Relaxed crystal structures

CsYS4 (P4/nbm), relaxed in r2SCAN+rVV10:
{"group": "P4/nbm", "origin": 2, "cell": {"a": 5.942, "c": 8.577}, "sites": [["Cs", "2a", 0.25, 0.25, 0], ["Y", "2b", 0.25, 0.25, 0.5], ["S", "8m", 0.1247, 0.8753, 0.3121]]}

CsTaS3 (P63/mmc), relaxed in r2SCAN+rVV10:
{"group": "P6_3/mmc", "cell": {"a": 7.262, "c": 5.921}, "sites": [["Cs", "2d", "1/3", "2/3", 0.75], ["Ta", "2a", 0, 0, 0], ["S", "6h", 0.1555, 0.311, 0.25]]}

CsPaS3 (Pm-3m), relaxed in r2SCAN+rVV10:
{"group": "Pm-3m", "cell": {"a": 5.267}, "sites": [["Cs", "1a", 0, 0, 0], ["Pa", "1b", 0.5, 0.5, 0.5], ["S", "3c", 0, 0.5, 0.5]]}

CsNi3S4 (P6/mmm), relaxed in r2SCAN+rVV10:
{"group": "P6/mmm", "cell": {"a": 5.578, "c": 6.688}, "sites": [["Cs", "1a", 0, 0, 0], ["Ni", "3g", 0.5, 0, 0.5], ["S", "4h", "1/3", "2/3", 0.2808]]}

CsRh3S4 (P6/mmm), relaxed in r2SCAN+rVV10:
{"group": "P6/mmm", "cell": {"a": 5.723, "c": 6.86}, "sites": [["Cs", "1a", 0, 0, 0], ["Rh", "3g", 0.5, 0, 0.5], ["S", "4h", "1/3", "2/3", 0.2655]]}

CsCu3S4 (P6/mmm), relaxed in r2SCAN+rVV10:
{"group": "P6/mmm", "cell": {"a": 5.811, "c": 6.57}, "sites": [["Cs", "1a", 0, 0, 0], ["Cu", "3g", 0.5, 0, 0.5], ["S", "4h", "1/3", "2/3", 0.2689]]}

CsPt2S3 (R-3m), relaxed in r2SCAN+rVV10:
{"group": "R-3m", "cell": {"a": 7.067, "c": 20.997}, "sites": [["Cs", "6c", 0, 0, 0.1943], ["Pt", "3a", 0, 0, 0], ["Pt", "9e", 0.5, 0, 0], ["S", "18h", 0.1707, 0.8293, 0.0562]]}

CsPaS3 (P63/mmc), relaxed in r2SCAN+rVV10:
{"group": "P6_3/mmc", "cell": {"a": 7.376, "c": 6.955}, "sites": [["Cs", "2d", "1/3", "2/3", 0.75], ["Pa", "2a", 0, 0, 0], ["S", "6h", 0.1571, 0.3142, 0.25]]}
